Relaxed structures from a DFT study of B on Ge's site at the coherent twin boundary on (111) in Ge (Fd-3m)

They can include metastable forms, forms that only their symmetry keeps from distorting, and reference structures, such as a clean host or a free molecule. Many lattices were held, and may come from another functional. Learned potentials proposed many of the starting structures, and made any amorphous part.

A periodic cell with the fault and a point defect at one site (1 B and 239 Ge atoms), relaxed in r2SCAN:
240
Lattice="12.0491 -6.9566 0 0 13.9131 0 0 0 32.8123" pbc="T T T"
Ge 6.027 -3.479 0.007
Ge 10.055 -3.487 0.031
Ge 0.001 0 0.007
Ge 4.016 0 0.007
Ge 8.034 -0.002 0.006
Ge 2.008 3.477 0.007
Ge 6.011 3.47 0.03
Ge 10.039 3.478 0.007
Ge 0.001 6.958 0.006
Ge 4.016 6.958 0.007
Ge 8.032 6.954 0.007
Ge 2.009 10.45 0.031
Ge 6.028 -3.477 2.464
Ge 10.072 -3.497 2.498
Ge 0.013 0.006 2.463
Ge 4.004 0.007 2.463
Ge 8.033 -0.005 2.464
Ge 2.009 3.463 2.463
Ge 5.994 3.46 2.498
Ge 10.039 3.48 2.464
Ge 0.004 6.957 2.464
Ge 4.014 6.957 2.464
Ge 8.034 6.952 2.464
Ge 2.009 10.469 2.498
Ge 8.039 -4.639 3.281
Ge 6.017 -1.155 3.279
Ge 10.045 -1.165 3.281
Ge 8.027 2.317 3.281
Ge 2.009 5.787 3.279
Ge 6.021 5.792 3.281
Ge 10.05 5.801 3.279
Ge 0.003 9.28 3.281
Ge 4.015 9.28 3.281
Ge 2.009 -1.122 3.351
Ge 0.033 2.299 3.351
Ge 3.984 2.299 3.351
Ge 8.075 -4.653 5.733
Ge 6.023 -1.159 5.733
Ge 10.075 -1.189 5.733
Ge 7.992 2.303 5.733
Ge 2.01 5.794 5.733
Ge 5.993 5.768 5.733
Ge 10.044 5.798 5.734
Ge 0.01 9.318 5.733
Ge 4.01 9.318 5.733
Ge 2.009 -0.872 5.822
Ge 0.249 2.175 5.822
Ge 3.768 2.175 5.822
Ge 10.125 -5.791 6.534
Ge 8.039 -2.322 6.54
Ge 3.969 -2.25 6.534
B 2.008 1.159 6.54
Ge 5.941 1.166 6.534
Ge 10.042 1.159 6.54
Ge 0.037 4.561 6.534
Ge 3.982 4.561 6.534
Ge 8.029 4.634 6.54
Ge 2.01 8.122 6.54
Ge 6.026 8.115 6.54
Ge 0.049 11.662 6.534
Ge 2.009 1.159 8.713
Ge 10.052 -5.795 9.009
Ge 4.01 -2.311 9.008
Ge 8.032 -2.318 9.016
Ge 6.015 1.162 9.008
Ge 10.042 1.159 9.014
Ge 0.004 4.627 9.008
Ge 4.015 4.627 9.008
Ge 8.035 4.638 9.017
Ge 2.009 8.114 9.016
Ge 6.026 8.116 9.015
Ge 0.009 11.601 9.009
Ge 8.039 -4.641 9.832
Ge 6.021 -1.157 9.834
Ge 10.047 -1.163 9.832
Ge 2.009 -1.099 9.777
Ge 0.053 2.288 9.777
Ge 3.965 2.288 9.777
Ge 8.029 2.315 9.832
Ge 2.01 5.791 9.834
Ge 6.021 5.794 9.832
Ge 10.047 5.8 9.835
Ge 0.001 9.281 9.832
Ge 4.018 9.281 9.832
Ge 2.009 -1.136 12.244
Ge 0.022 2.307 12.244
Ge 3.997 2.307 12.243
Ge 8.036 -4.639 12.285
Ge 6.024 -1.159 12.287
Ge 10.044 -1.161 12.285
Ge 8.032 2.318 12.285
Ge 2.009 5.795 12.288
Ge 6.023 5.796 12.285
Ge 10.043 5.798 12.288
Ge 0.001 9.278 12.286
Ge 4.017 9.278 12.285
Ge 6.027 -3.478 13.107
Ge 10.059 -3.488 13.084
Ge 0.006 0.003 13.101
Ge 4.013 0.003 13.1
Ge 8.034 -0.002 13.107
Ge 2.009 3.473 13.1
Ge 6.009 3.468 13.084
Ge 10.04 3.479 13.107
Ge 0.002 6.958 13.107
Ge 4.016 6.958 13.107
Ge 8.033 6.955 13.107
Ge 2.009 10.455 13.084
Ge 10.049 -3.482 15.548
Ge 6.017 3.474 15.549
Ge 2.008 10.444 15.549
Ge 6.025 -3.478 15.565
Ge 0.002 0.001 15.56
Ge 4.015 0.001 15.56
Ge 8.033 0 15.565
Ge 2.009 3.477 15.56
Ge 10.041 3.478 15.565
Ge 0.001 6.957 15.565
Ge 4.017 6.958 15.565
Ge 8.033 6.956 15.565
Ge 10.043 -5.797 16.384
Ge 4.016 -2.317 16.384
Ge 8.039 -2.322 16.379
Ge 2.009 1.16 16.387
Ge 6.023 1.159 16.384
Ge 10.041 1.16 16.388
Ge 0.002 4.636 16.384
Ge 4.016 4.637 16.384
Ge 8.027 4.635 16.379
Ge 2.009 8.123 16.379
Ge 6.025 8.116 16.388
Ge 0.001 11.596 16.384
Ge 10.041 -5.796 18.844
Ge 4.015 -2.318 18.844
Ge 8.036 -2.32 18.84
Ge 2.008 1.16 18.846
Ge 6.024 1.16 18.844
Ge 10.041 1.16 18.846
Ge 0 4.638 18.844
Ge 4.016 4.638 18.844
Ge 8.029 4.637 18.841
Ge 2.008 8.12 18.841
Ge 6.024 8.117 18.847
Ge 0 11.595 18.844
Ge 8.033 -4.637 19.668
Ge 2.008 -1.159 19.669
Ge 6.026 -1.16 19.664
Ge 10.041 -1.159 19.668
Ge 0 2.319 19.669
Ge 4.016 2.319 19.669
Ge 8.032 2.319 19.668
Ge 2.008 5.799 19.664
Ge 6.024 5.797 19.668
Ge 10.039 5.797 19.664
Ge 0 9.276 19.668
Ge 4.016 9.277 19.668
Ge 8.032 -4.637 22.125
Ge 2.007 -1.159 22.126
Ge 6.025 -1.159 22.122
Ge 10.04 -1.159 22.125
Ge -0.001 2.32 22.126
Ge 4.015 2.32 22.126
Ge 8.032 2.32 22.125
Ge 2.007 5.799 22.122
Ge 6.024 5.798 22.125
Ge 10.039 5.797 22.122
Ge -0.001 9.276 22.125
Ge 4.015 9.276 22.125
Ge 12.047 -6.957 22.953
Ge 6.024 -3.477 22.952
Ge 10.04 -3.477 22.952
Ge 4.017 0 22.953
Ge 8.032 0.001 22.952
Ge 2.007 3.481 22.953
Ge 6.024 3.479 22.952
Ge 10.04 3.479 22.952
Ge -0.001 6.957 22.952
Ge 4.015 6.957 22.952
Ge 8.032 6.957 22.952
Ge 2.007 10.435 22.952
Ge 6.024 -3.477 25.432
Ge 10.04 -3.478 25.431
Ge 4.017 0 25.433
Ge 8.032 0 25.432
Ge 2.007 3.48 25.433
Ge 6.024 3.479 25.431
Ge 10.04 3.479 25.432
Ge 0 6.957 25.432
Ge 4.015 6.957 25.432
Ge 8.032 6.957 25.432
Ge 12.047 6.956 25.433
Ge 2.007 10.435 25.431
Ge 8.032 -4.637 26.259
Ge 12.048 -4.637 26.259
Ge 2.007 -1.159 26.259
Ge 6.025 -1.16 26.263
Ge 10.04 -1.159 26.259
Ge 4.016 2.32 26.259
Ge 8.032 2.32 26.259
Ge 2.007 5.799 26.263
Ge 6.024 5.798 26.259
Ge 10.039 5.797 26.264
Ge -0.001 9.276 26.259
Ge 4.015 9.276 26.259
Ge 8.033 -4.638 28.716
Ge 2.008 -1.16 28.715
Ge 6.027 -1.161 28.722
Ge 10.041 -1.16 28.716
Ge 0 2.319 28.715
Ge 4.016 2.319 28.715
Ge 8.032 2.319 28.716
Ge 2.008 5.8 28.722
Ge 6.024 5.797 28.716
Ge 10.038 5.796 28.722
Ge 0 9.276 28.716
Ge 4.016 9.276 28.716
Ge 10.04 -5.796 29.54
Ge 4.016 -2.32 29.54
Ge 8.037 -2.322 29.546
Ge 2.008 1.159 29.536
Ge 6.025 1.16 29.54
Ge 10.041 1.159 29.537
Ge -0.001 4.637 29.54
Ge 4.017 4.638 29.54
Ge 8.028 4.635 29.546
Ge 2.008 8.121 29.546
Ge 6.024 8.116 29.537
Ge 0 11.593 29.54
Ge 10.043 -5.799 31.999
Ge 4.017 -2.318 31.999
Ge 8.044 -2.326 32.009
Ge 2.009 1.159 31.994
Ge 6.023 1.158 31.999
Ge 10.041 1.159 31.996
Ge 0.002 4.636 31.999
Ge 4.015 4.636 31.999
Ge 8.022 4.631 32.009
Ge 2.009 8.128 32.009
Ge 6.025 8.115 31.996
Ge 0 11.595 31.999

A periodic cell with the fault and a point defect at one site (1 B and 239 Ge atoms), relaxed in r2SCAN:
240
Lattice="12.0491 -6.9566 0 0 13.9131 0 0 0 32.8123" pbc="T T T"
Ge 6.026 -3.477 0.006
Ge 10.043 -3.479 0.007
Ge 0.004 0.002 0.005
Ge 4.017 0.024 0.048
Ge 8.03 0.002 0.005
Ge 2.03 3.466 0.048
Ge 6.005 3.466 0.048
Ge 10.04 3.477 0.007
Ge 0.002 6.956 0.006
Ge 4.017 6.953 0.005
Ge 8.033 6.956 0.007
Ge 2.009 10.436 0.006
Ge 6.025 -3.475 2.463
Ge 10.045 -3.48 2.463
Ge 0.011 0.006 2.462
Ge 8.023 0.006 2.462
Ge 4.017 0.063 2.518
Ge 2.064 3.446 2.518
Ge 5.971 3.447 2.518
Ge 10.039 3.477 2.463
Ge 4.017 6.944 2.462
Ge 0.003 6.954 2.463
Ge 8.031 6.955 2.463
Ge 2.009 10.438 2.463
Ge 8.034 -4.637 3.277
Ge 2.022 -1.156 3.28
Ge 6.012 -1.155 3.28
Ge 10.035 -1.156 3.269
Ge 0.011 2.328 3.28
Ge 8.023 2.328 3.28
Ge 2.006 5.783 3.28
Ge 6.028 5.783 3.28
Ge 10.048 5.801 3.269
Ge 0 9.275 3.277
Ge 4.017 9.268 3.269
Ge 4.017 2.319 3.577
Ge 8.033 -4.638 5.731
Ge 10.037 -1.157 5.722
Ge 2.041 -1.081 5.731
Ge 5.993 -1.081 5.731
Ge 0.084 2.307 5.731
B 4.018 2.319 5.722
Ge 7.951 2.308 5.731
Ge 2.06 5.73 5.731
Ge 5.974 5.73 5.731
Ge 10.046 5.8 5.722
Ge 0.001 9.276 5.73
Ge 4.017 9.27 5.722
Ge 2.257 1.303 6.442
Ge 5.778 1.303 6.442
Ge 4.017 4.351 6.442
Ge 10.082 -5.786 6.535
Ge 4.017 -2.315 6.524
Ge 8.003 -2.288 6.534
Ge 10 1.171 6.534
Ge 0.004 4.635 6.524
Ge 8.03 4.636 6.525
Ge 2.02 8.074 6.534
Ge 6.014 8.074 6.534
Ge 0.031 11.625 6.534
Ge 2.048 1.182 8.94
Ge 5.986 1.183 8.94
Ge 4.017 4.593 8.94
Ge 10.05 -5.794 9.009
Ge 4.017 -2.32 9
Ge 8.025 -2.312 9.009
Ge 12.048 -2.318 9.001
Ge 10.032 1.163 9.009
Ge 8.034 4.639 9.001
Ge 2.01 8.106 9.009
Ge 6.022 8.106 9.009
Ge 0.008 11.601 9.009
Ge 8.033 -4.637 9.826
Ge 10.04 -1.159 9.83
Ge 2.016 -1.133 9.808
Ge 6.017 -1.133 9.808
Ge 0.026 2.312 9.808
Ge 8.007 2.313 9.808
Ge 2.027 5.777 9.808
Ge 6.006 5.778 9.808
Ge 10.042 5.798 9.831
Ge 0 9.276 9.826
Ge 4.016 9.275 9.83
Ge 4.017 2.319 9.867
Ge 8.033 -4.637 12.281
Ge 10.04 -1.159 12.284
Ge 2.011 -1.149 12.269
Ge 6.021 -1.149 12.269
Ge 0.01 2.316 12.269
Ge 4.016 2.319 12.309
Ge 8.022 2.317 12.269
Ge 2.015 5.79 12.269
Ge 6.017 5.79 12.27
Ge 10.041 5.798 12.284
Ge 0 9.276 12.281
Ge 4.016 9.276 12.283
Ge 6.024 -3.471 13.096
Ge 10.047 -3.482 13.097
Ge 0.002 0.002 13.102
Ge 4.016 -0.001 13.113
Ge 8.03 0.002 13.102
Ge 2.007 3.479 13.113
Ge 6.025 3.479 13.114
Ge 10.034 3.475 13.097
Ge 0.006 6.953 13.096
Ge 4.016 6.954 13.102
Ge 8.026 6.953 13.097
Ge 2.008 10.442 13.096
Ge 6.024 -3.475 15.558
Ge 10.043 -3.479 15.558
Ge 0 0.001 15.562
Ge 4.016 -0.003 15.569
Ge 8.031 0.001 15.562
Ge 2.005 3.48 15.57
Ge 6.027 3.48 15.57
Ge 10.038 3.477 15.558
Ge 0.002 6.955 15.558
Ge 4.016 6.956 15.562
Ge 8.03 6.955 15.559
Ge 2.008 10.438 15.558
Ge 8.034 -2.319 16.383
Ge 12.047 -2.318 16.39
Ge 2.008 1.16 16.389
Ge 6.024 1.16 16.389
Ge 10.041 1.159 16.383
Ge 4.016 4.638 16.389
Ge 8.034 4.639 16.391
Ge 12.047 4.637 16.383
Ge 2.008 8.118 16.383
Ge 6.024 8.118 16.383
Ge 10.039 8.115 16.383
Ge 4.016 11.593 16.39
Ge 10.039 -5.797 18.844
Ge 8.033 -2.319 18.844
Ge 12.047 -2.318 18.849
Ge 2.007 1.159 18.848
Ge 6.024 1.16 18.848
Ge 10.041 1.159 18.844
Ge 4.016 4.639 18.848
Ge 8.034 4.639 18.85
Ge 12.048 4.637 18.844
Ge 2.007 8.117 18.844
Ge 6.024 8.117 18.844
Ge 4.016 11.593 18.849
Ge 8.032 -4.637 19.669
Ge 12.048 -4.638 19.67
Ge 2.007 -1.16 19.67
Ge 6.025 -1.16 19.67
Ge 10.039 -1.158 19.671
Ge 4.016 2.319 19.67
Ge 8.033 2.319 19.67
Ge 2.008 5.799 19.67
Ge 6.024 5.799 19.67
Ge 10.042 5.798 19.671
Ge -0.001 9.276 19.669
Ge 4.016 9.274 19.67
Ge 8.032 -4.637 22.127
Ge 12.048 -4.638 22.127
Ge 2.006 -1.16 22.127
Ge 6.025 -1.16 22.127
Ge 10.039 -1.159 22.127
Ge 4.016 2.319 22.127
Ge 8.033 2.319 22.127
Ge 2.008 5.799 22.127
Ge 6.024 5.799 22.127
Ge 10.041 5.798 22.128
Ge -0.001 9.276 22.127
Ge 4.016 9.275 22.127
Ge 6.024 -3.478 22.955
Ge 10.04 -3.478 22.955
Ge -0.001 0 22.958
Ge 4.016 0 22.953
Ge 8.032 0 22.958
Ge 2.007 3.479 22.953
Ge 6.025 3.479 22.953
Ge 10.041 3.479 22.955
Ge -0.001 6.957 22.955
Ge 4.016 6.957 22.958
Ge 8.033 6.957 22.955
Ge 2.008 10.435 22.955
Ge 6.024 -3.478 25.434
Ge 10.041 -3.478 25.434
Ge -0.001 -0.001 25.439
Ge 4.016 0 25.433
Ge 8.034 -0.001 25.439
Ge 2.008 3.478 25.433
Ge 6.025 3.478 25.433
Ge 10.041 3.478 25.434
Ge 0 6.956 25.435
Ge 4.016 6.958 25.439
Ge 8.033 6.956 25.434
Ge 2.008 10.435 25.434
Ge 8.033 -4.638 26.261
Ge 2.009 -1.159 26.263
Ge 6.024 -1.159 26.263
Ge 10.044 -1.161 26.266
Ge 0 2.32 26.263
Ge 4.016 2.319 26.259
Ge 8.032 2.32 26.263
Ge 2.008 5.797 26.263
Ge 6.025 5.797 26.263
Ge 10.038 5.796 26.267
Ge 0 9.276 26.261
Ge 4.016 9.279 26.266
Ge 8.034 -4.638 28.717
Ge 2.01 -1.158 28.72
Ge 6.024 -1.158 28.72
Ge 10.047 -1.163 28.725
Ge 0.003 2.319 28.72
Ge 4.017 2.319 28.715
Ge 8.031 2.319 28.72
Ge 2.01 5.795 28.72
Ge 6.025 5.795 28.72
Ge 10.036 5.794 28.725
Ge 0.001 9.275 28.717
Ge 4.017 9.282 28.725
Ge 10.042 -5.797 29.539
Ge 8.033 -2.319 29.539
Ge 2.011 1.16 29.543
Ge 6.023 1.16 29.543
Ge 10.041 1.159 29.539
Ge 4.017 4.635 29.543
Ge 2.009 8.116 29.539
Ge 6.025 8.116 29.539
Ge 0.001 11.594 29.539
Ge 4.017 -2.311 29.556
Ge 0.008 4.634 29.556
Ge 8.026 4.634 29.556
Ge 10.043 -5.799 31.997
Ge 4.017 -2.3 32.021
Ge 8.035 -2.318 31.997
Ge 2.015 1.162 32.002
Ge 6.02 1.163 32.002
Ge 10.041 1.158 31.997
Ge 0.018 4.628 32.021
Ge 4.017 4.632 32.002
Ge 8.017 4.628 32.021
Ge 2.011 8.116 31.997
Ge 6.024 8.116 31.997
Ge 0 11.595 31.997

A periodic cell with the fault and a point defect at one site (1 B and 239 Ge atoms), relaxed in r2SCAN:
240
Lattice="12.0491 -6.9566 0 0 13.9131 0 0 0 32.8123" pbc="T T T"
Ge 6.023 -3.472 0.004
Ge 10.047 -3.479 0.004
Ge 0.008 0.005 0.004
Ge 8.025 0.005 0.004
Ge 10.035 3.477 0.004
Ge 4.017 6.947 0.004
Ge 0.004 6.952 0.004
Ge 8.029 6.952 0.004
Ge 2.01 10.441 0.004
Ge 4.017 0.039 0.077
Ge 2.042 3.459 0.077
Ge 5.991 3.459 0.077
Ge 10.081 -3.492 2.459
Ge 6.017 -3.437 2.459
Ge 0.005 0.003 2.462
Ge 8.028 0.003 2.462
Ge 10.001 3.464 2.459
Ge 0.032 6.929 2.459
Ge 8.001 6.929 2.459
Ge 4.017 6.951 2.463
Ge 2.016 10.476 2.459
Ge 4.016 0.285 2.552
Ge 2.255 3.336 2.552
Ge 5.778 3.336 2.552
Ge 8.033 -4.638 3.262
Ge 10.045 -1.162 3.26
Ge 2.059 -1.093 3.255
Ge 5.974 -1.093 3.255
Ge 0.083 2.329 3.256
B 4.017 2.319 3.271
Ge 7.95 2.33 3.255
Ge 2.041 5.72 3.255
Ge 5.992 5.72 3.255
Ge 10.037 5.795 3.26
Ge 0 9.275 3.262
Ge 4.016 9.28 3.26
Ge 4.016 2.319 5.421
Ge 8.033 -4.638 5.716
Ge 10.047 -1.163 5.714
Ge 2.004 -1.147 5.706
Ge 6.028 -1.147 5.706
Ge 0.009 2.309 5.706
Ge 8.023 2.309 5.706
Ge 2.021 5.794 5.706
Ge 6.011 5.794 5.706
Ge 10.035 5.793 5.714
Ge 0 9.275 5.716
Ge 4.016 9.282 5.713
Ge 10.044 -5.798 6.532
Ge 4.016 -2.308 6.527
Ge 8.031 -2.316 6.532
Ge 2.06 1.189 6.476
Ge 5.972 1.19 6.476
Ge 10.037 1.158 6.532
Ge 0.009 4.632 6.527
Ge 4.016 4.577 6.476
Ge 8.023 4.632 6.527
Ge 2.01 8.113 6.532
Ge 6.022 8.113 6.532
Ge 0.001 11.597 6.532
Ge 10.043 -5.797 9.008
Ge 4.016 -2.319 9.003
Ge 8.031 -2.317 9.008
Ge 2.028 1.171 8.966
Ge 6.005 1.171 8.966
Ge 10.038 1.16 9.008
Ge 0 4.637 9.003
Ge 4.016 4.614 8.966
Ge 8.033 4.637 9.003
Ge 2.009 8.113 9.008
Ge 6.024 8.113 9.008
Ge 0.002 11.596 9.008
Ge 8.033 -4.638 9.833
Ge 10.041 -1.16 9.833
Ge 2.011 -1.147 9.818
Ge 6.021 -1.147 9.818
Ge 0.013 2.315 9.818
Ge 4.016 2.319 9.837
Ge 8.02 2.315 9.818
Ge 2.018 5.788 9.818
Ge 6.015 5.788 9.818
Ge 10.04 5.797 9.833
Ge 0 9.275 9.833
Ge 4.016 9.276 9.833
Ge 8.033 -4.638 12.288
Ge 2.008 -1.154 12.277
Ge 6.024 -1.153 12.277
Ge 10.042 -1.16 12.287
Ge 0.005 2.316 12.277
Ge 4.016 2.319 12.291
Ge 8.027 2.316 12.277
Ge 2.013 5.794 12.277
Ge 6.02 5.793 12.277
Ge 10.04 5.797 12.287
Ge 0 9.275 12.288
Ge 4.017 9.276 12.287
Ge 6.024 -3.473 13.104
Ge 10.045 -3.481 13.104
Ge 0 0 13.107
Ge 4.016 0 13.109
Ge 8.032 0 13.107
Ge 2.008 3.478 13.109
Ge 6.024 3.478 13.109
Ge 10.037 3.476 13.104
Ge 0.004 6.954 13.104
Ge 4.016 6.956 13.107
Ge 8.029 6.954 13.104
Ge 2.008 10.439 13.104
Ge 6.025 -3.476 15.565
Ge 10.043 -3.479 15.565
Ge 0 0 15.567
Ge 4.017 0 15.568
Ge 8.033 0 15.566
Ge 2.008 3.478 15.568
Ge 6.025 3.478 15.568
Ge 10.039 3.477 15.565
Ge 0.002 6.955 15.565
Ge 4.017 6.956 15.566
Ge 8.031 6.955 15.565
Ge 2.009 10.437 15.565
Ge 4.016 -2.318 16.392
Ge 8.034 -2.319 16.388
Ge 2.008 1.159 16.391
Ge 6.025 1.159 16.391
Ge 10.042 1.158 16.388
Ge 0.001 4.637 16.392
Ge 4.016 4.638 16.391
Ge 8.033 4.637 16.392
Ge 12.048 4.637 16.388
Ge 2.009 8.118 16.388
Ge 6.024 8.117 16.388
Ge 10.04 8.115 16.388
Ge 10.041 -5.797 18.849
Ge 8.034 -2.319 18.849
Ge 10.042 1.159 18.849
Ge 2.009 8.117 18.849
Ge 6.025 8.117 18.849
Ge 0 11.594 18.849
Ge 4.017 -2.318 18.852
Ge 2.009 1.16 18.85
Ge 6.025 1.16 18.85
Ge 0.001 4.638 18.852
Ge 4.017 4.638 18.85
Ge 8.033 4.638 18.852
Ge 8.033 -4.638 19.673
Ge 2.007 -1.159 19.673
Ge 6.026 -1.159 19.673
Ge 10.041 -1.159 19.673
Ge 0 2.318 19.673
Ge 4.017 2.319 19.673
Ge 8.034 2.318 19.673
Ge 2.009 5.798 19.673
Ge 6.024 5.798 19.673
Ge 10.041 5.797 19.673
Ge 0 9.276 19.673
Ge 4.017 9.275 19.673
Ge 8.033 -4.637 22.13
Ge 2.007 -1.159 22.131
Ge 6.027 -1.159 22.131
Ge 10.041 -1.159 22.13
Ge 0 2.318 22.131
Ge 4.017 2.319 22.13
Ge 8.034 2.318 22.131
Ge 2.01 5.799 22.131
Ge 6.024 5.798 22.131
Ge 10.041 5.797 22.13
Ge 0 9.276 22.13
Ge 4.017 9.276 22.13
Ge 6.025 -3.478 22.958
Ge 10.041 -3.478 22.957
Ge -0.001 -0.001 22.962
Ge 4.017 0 22.956
Ge 8.035 -0.001 22.962
Ge 2.008 3.479 22.956
Ge 6.026 3.479 22.957
Ge 10.041 3.479 22.957
Ge 0 6.957 22.958
Ge 4.017 6.958 22.962
Ge 8.033 6.957 22.957
Ge 2.009 10.435 22.957
Ge 6.025 -3.477 25.437
Ge 10.042 -3.478 25.437
Ge 4.017 0 25.435
Ge 8.036 -0.002 25.444
Ge 2.009 3.479 25.435
Ge 6.025 3.479 25.436
Ge 10.041 3.478 25.437
Ge 0.001 6.956 25.437
Ge 4.017 6.96 25.444
Ge 8.033 6.957 25.437
Ge 12.047 6.955 25.444
Ge 2.009 10.436 25.437
Ge 8.033 -4.637 26.264
Ge 2.009 -1.16 26.266
Ge 6.024 -1.159 26.266
Ge 10.047 -1.162 26.272
Ge 0 2.32 26.266
Ge 4.017 2.319 26.262
Ge 8.033 2.32 26.266
Ge 2.008 5.797 26.266
Ge 6.026 5.797 26.266
Ge 10.036 5.794 26.272
Ge 0.001 9.276 26.264
Ge 4.017 9.282 26.272
Ge 8.033 -4.637 28.72
Ge 2.009 -1.157 28.723
Ge 6.025 -1.157 28.723
Ge 10.053 -1.166 28.733
Ge 0.002 2.318 28.723
Ge 4.017 2.319 28.717
Ge 8.032 2.318 28.723
Ge 2.01 5.796 28.723
Ge 6.023 5.796 28.723
Ge 10.03 5.791 28.732
Ge 0 9.276 28.72
Ge 4.017 9.289 28.733
Ge 8.035 -2.318 29.542
Ge 2.01 1.16 29.543
Ge 6.024 1.16 29.543
Ge 10.042 1.158 29.542
Ge 4.017 4.637 29.543
Ge 12.048 4.638 29.542
Ge 2.01 8.118 29.542
Ge 6.024 8.118 29.542
Ge 10.04 8.114 29.542
Ge 4.017 -2.302 29.566
Ge 0.015 4.63 29.566
Ge 8.019 4.63 29.566
Ge 4.017 -2.282 32.034
Ge 8.036 -2.316 32
Ge 2.021 1.167 32
Ge 6.012 1.167 32
Ge 10.04 1.155 32
Ge 0.032 4.62 32.034
Ge 4.017 4.624 32
Ge 8.002 4.62 32.034
Ge 12.046 4.64 32
Ge 2.012 8.118 32
Ge 6.021 8.117 32
Ge 10.042 8.112 32
